Relaxed crystal structures

Zn2InAsTe2 (Imm2), relaxed in r2SCAN+rVV10:
{"group": "Imm2", "cell": {"a": 4.303, "b": 12.918, "c": 6.075}, "sites": [["Zn", "4d", 0, 0.1564, 0], ["In", "2b", 0, 0.5, 0.9564], ["Te", "4d", 0, 0.3274, 0.2463], ["As", "2a", 0, 0, 0.2155]]}

Zn2InSbTe2 (Imm2), relaxed in r2SCAN+rVV10:
{"group": "Imm2", "cell": {"a": 4.438, "b": 13.267, "c": 6.185}, "sites": [["Zn", "4d", 0, 0.1656, 0], ["In", "2b", 0, 0.5, -0.012], ["Te", "4d", 0, 0.3259, 0.2576], ["Sb", "2a", 0, 0, 0.2225]]}

Zn3In2GaAs3Te3 (Pmm2), relaxed in r2SCAN+rVV10:
{"group": "Pmm2", "cell": {"a": 4.242, "b": 12.757, "c": 6.008}, "sites": [["Ga", "1a", 0, 0, 0], ["As", "1c", 0.5, 0, 0.7759], ["As", "2g", 0, 0.1601, 0.2283], ["In", "2h", 0.5, 0.1527, 0.4832], ["Zn", "2g", 0, 0.3215, 0.0142], ["Te", "2h", 0.5, 0.3343, 0.7543], ["Zn", "1d", 0.5, 0.5, 0.4969], ["Te", "1b", 0, 0.5, 0.244]]}

Zn4In3GaAs4Te4 (P1), relaxed in r2SCAN+rVV10:
{"group": "P1", "cell": {"a": 8.538, "b": 8.537, "c": 7.376, "alpha": 89.84, "beta": 125.33, "gamma": 89.98}, "sites": [["Zn", "1a", 0.015, 0.858, 0], ["Zn", "1a", 0.0159, 0.1336, 0.5017], ["Zn", "1a", 0.5128, 0.3523, 0.0006], ["Zn", "1a", 0.5118, 0.6436, 0.4979], ["Ga", "1a", 0.4756, 0.8915, -0.0009], ["In", "1a", 0.476, 0.097, 0.5007], ["In", "1a", 0.9747, 0.395, 0.0013], ["In", "1a", 0.9749, 0.6045, 0.5], ["Te", "1a", 0.8642, 0.8819, 0.2366], ["Te", "1a", 0.8819, 0.1158, 0.7505], ["Te", "1a", 0.3816, 0.3813, 0.2548], ["Te", "1a", 0.3843, 0.6247, 0.7584], ["As", "1a", 0.3629, 0.8585, 0.2351], ["As", "1a", 0.3631, 0.1235, 0.7606], ["As", "1a", 0.8604, 0.3556, 0.2548], ["As", "1a", 0.8569, 0.6406, 0.7502]]}

Zn5In4As4Te5 (Imm2), relaxed in r2SCAN+rVV10:
{"group": "Imm2", "cell": {"a": 4.299, "b": 38.703, "c": 6.085}, "sites": [["Zn", "2a", 0, 0, 0], ["Te", "2b", 0, 0.5, 0.2511], ["Zn", "4d", 0, 0.4428, 0.0124], ["Te", "4d", 0, 0.0548, 0.2574], ["In", "4d", 0, 0.1145, 0.9796], ["As", "4d", 0, 0.3911, 0.2357], ["In", "4d", 0, 0.3367, 0.9802], ["As", "4d", 0, 0.1687, 0.2362], ["Zn", "4d", 0, 0.2201, 0.01], ["Te", "4d", 0, 0.2768, 0.256]]}

Zn5In4As4Te5 (Cmc21), relaxed in r2SCAN+rVV10:
{"group": "Cmc2_1", "cell": {"a": 4.287, "b": 66.856, "c": 7.064}, "sites": [["In", "4a", 0, 0.5188, 0.5032], ["As", "4a", 0, 0.5182, 0.8772], ["In", "4a", 0, 0.0367, 0.0039], ["As", "4a", 0, 0.0374, 0.3778], ["In", "4a", 0, 0.0747, 0.5], ["As", "4a", 0, 0.0737, 0.8755], ["In", "4a", 0, 0.5909, 0.0148], ["As", "4a", 0, 0.5938, 0.3839], ["Zn", "4a", 0, 0.6283, 0.4845], ["Te", "4a", 0, 0.6305, 0.8627], ["Zn", "4a", 0, 0.1486, -0.0028], ["Te", "4a", 0, 0.1479, 0.3685], ["Zn", "4a", 0, 0.1849, 0.4931], ["Te", "4a", 0, 0.1854, 0.8668], ["Zn", "4a", 0, 0.7039, -0.0059], ["Te", "4a", 0, 0.7036, 0.3673], ["Zn", "4a", 0, 0.7406, 0.4938], ["Te", "4a", 0, 0.7409, 0.8671]]}
